Relaxed crystal structures

Mn3Se2S4 (P3m1), relaxed in r2SCAN+rVV10:
{"group": "P3m1", "cell": {"a": 3.423, "c": 17}, "sites": [["Mn", "1a", 0, 0, 0], ["Mn", "1a", 0, 0, 0.3193], ["Mn", "1a", 0, 0, 0.6614], ["Se", "1b", "1/3", "2/3", 0.5753], ["Se", "1b", "1/3", "2/3", 0.9138], ["S", "1b", "1/3", "2/3", 0.244], ["S", "1c", "2/3", "1/3", 0.0739], ["S", "1c", "2/3", "1/3", 0.3949], ["S", "1c", "2/3", "1/3", 0.7355]]}

Ca4MnS5 (R-3m), relaxed in r2SCAN+rVV10:
{"group": "R-3m", "cell": {"a": 3.947, "c": 48.118}, "sites": [["Mn", "3a", 0, 0, 0], ["Ca", "6c", 0, 0, 0.2011], ["Ca", "6c", 0, 0, 0.3967], ["S", "6c", 0, 0, 0.0978], ["S", "6c", 0, 0, 0.3044], ["S", "3b", 0, 0, 0.5]]}

Ca4MnS5 (R-3m), relaxed in r2SCAN:
{"group": "R-3m", "cell": {"a": 3.962, "c": 48.31}, "sites": [["Mn", "3a", 0, 0, 0], ["Ca", "6c", 0, 0, 0.2011], ["Ca", "6c", 0, 0, 0.3968], ["S", "6c", 0, 0, 0.0979], ["S", "6c", 0, 0, 0.3044], ["S", "3b", 0, 0, 0.5]]}

Hg4MnS5 (R3m), relaxed in r2SCAN+rVV10:
{"group": "R3m", "cell": {"a": 4.116, "c": 50.475}, "sites": [["Mn", "3a", 0, 0, 0], ["Hg", "3a", 0, 0, 0.2021], ["Hg", "3a", 0, 0, 0.399], ["Hg", "3a", 0, 0, 0.604], ["Hg", "3a", 0, 0, 0.8005], ["S", "3a", 0, 0, 0.0475], ["S", "3a", 0, 0, 0.2524], ["S", "3a", 0, 0, 0.4492], ["S", "3a", 0, 0, 0.6546], ["S", "3a", 0, 0, 0.8508]]}

Hg4MnSe5 (R3m), relaxed in r2SCAN+rVV10:
{"group": "R3m", "cell": {"a": 4.302, "c": 105.16}, "sites": [["Mn", "3a", 0, 0, 0], ["Mn", "3a", 0, 0, 0.6969], ["Hg", "3a", 0, 0, 0.0971], ["Hg", "3a", 0, 0, 0.1993], ["Hg", "3a", 0, 0, 0.3016], ["Hg", "3a", 0, 0, 0.3964], ["Hg", "3a", 0, 0, 0.4986], ["Hg", "3a", 0, 0, 0.6008], ["Hg", "3a", 0, 0, 0.7978], ["Hg", "3a", 0, 0, 0.9001], ["Se", "3a", 0, 0, 0.0241], ["Se", "3a", 0, 0, 0.7209], ["Se", "3a", 0, 0, 0.1223], ["Se", "3a", 0, 0, 0.2246], ["Se", "3a", 0, 0, 0.327], ["Se", "3a", 0, 0, 0.4216], ["Se", "3a", 0, 0, 0.5238], ["Se", "3a", 0, 0, 0.626], ["Se", "3a", 0, 0, 0.8231], ["Se", "3a", 0, 0, 0.9253]]}

Ca8Mn2Se3S7 (R-3m), relaxed in r2SCAN+rVV10:
{"group": "R-3m", "cell": {"a": 3.995, "c": 97.758}, "sites": [["Mn", "6c", 0, 0, 0.349], ["Ca", "6c", 0, 0, 0.0491], ["Ca", "6c", 0, 0, 0.1499], ["Ca", "6c", 0, 0, 0.2507], ["Ca", "6c", 0, 0, 0.4496], ["Se", "3a", 0, 0, 0], ["Se", "6c", 0, 0, 0.3025], ["S", "6c", 0, 0, 0.0994], ["S", "6c", 0, 0, 0.2003], ["S", "6c", 0, 0, 0.3992], ["S", "3b", 0, 0, 0.5]]}

Mn2Tl15S3 (R-3m), relaxed in r2SCAN+rVV10:
{"group": "R-3m", "cell": {"a": 3.569, "c": 144.405}, "sites": [["Mn", "6c", 0, 0, 0.344], ["S", "3a", 0, 0, 0], ["S", "6c", 0, 0, 0.3132], ["Tl", "6c", 0, 0, 0.0349], ["Tl", "6c", 0, 0, 0.0734], ["Tl", "6c", 0, 0, 0.1107], ["Tl", "6c", 0, 0, 0.1478], ["Tl", "6c", 0, 0, 0.3881], ["Tl", "6c", 0, 0, 0.4254], ["Tl", "6c", 0, 0, 0.4627], ["Tl", "3b", 0, 0, 0.5]]}

Mn2Hg15S3 (C2/m), relaxed in r2SCAN+rVV10:
{"group": "C2/m", "cell": {"a": 6.163, "b": 3.651, "c": 41.066, "beta": 90.07}, "sites": [["Mn", "4i", 0.333, 0, 0.5378], ["Hg", "2a", 0, 0, 0], ["Hg", "4i", 0.0266, 0, 0.1613], ["Hg", "4i", 0.0446, 0, 0.3192], ["Hg", "4i", 0.2942, 0, 0.7331], ["Hg", "4i", 0.3153, 0, 0.8922], ["Hg", "4i", 0.3428, 0, 0.054], ["Hg", "4i", 0.3669, 0, 0.2142], ["Hg", "4i", 0.3913, 0, 0.3702], ["S", "2c", 0, 0, 0.5], ["S", "4i", 0.3324, 0, 0.4324]]}

Hg3Mn2Se3 (P-3m1), relaxed in r2SCAN+rVV10:
{"group": "P-3m1", "cell": {"a": 3.766, "c": 15.189}, "sites": [["Se", "1a", 0, 0, 0], ["Mn", "2d", "1/3", "2/3", 0.1067], ["Se", "2d", "2/3", "1/3", 0.1932], ["Hg", "2d", "2/3", "1/3", 0.3712], ["Hg", "1b", 0, 0, 0.5]]}

Hg3Mn2S3 (Cm), relaxed in r2SCAN+rVV10:
{"group": "Cm", "cell": {"a": 6.163, "b": 3.677, "c": 14.716, "beta": 97.12}, "sites": [["Hg", "2a", 0, 0, 0], ["Hg", "2a", 0.2483, 0, 0.7201], ["Hg", "2a", 0.6063, 0, 0.8612], ["Mn", "2a", 0.3525, 0, 0.2556], ["Mn", "2a", 0.4072, 0, 0.4681], ["S", "2a", 0.0964, 0, 0.5515], ["S", "2a", 0.7046, 0, 0.3603], ["S", "2a", 0.9958, 0, 0.1717]]}

Mn3Hg13S4 (C2/m), relaxed in r2SCAN+rVV10:
{"group": "C2/m", "cell": {"a": 6.199, "b": 3.662, "c": 39.553, "beta": 90.17}, "sites": [["Mn", "2a", 0, 0, 0], ["Mn", "4i", 0.3406, 0, 0.9221], ["Hg", "2c", 0, 0, 0.5], ["Hg", "4i", 0.0226, 0, 0.6665], ["Hg", "4i", 0.0493, 0, 0.8273], ["Hg", "4i", 0.2955, 0, 0.2252], ["Hg", "4i", 0.3184, 0, 0.3885], ["Hg", "4i", 0.3407, 0, 0.5558], ["Hg", "4i", 0.3628, 0, 0.721], ["S", "4i", 0.0072, 0, 0.8918], ["S", "4i", 0.3314, 0, 0.0365]]}
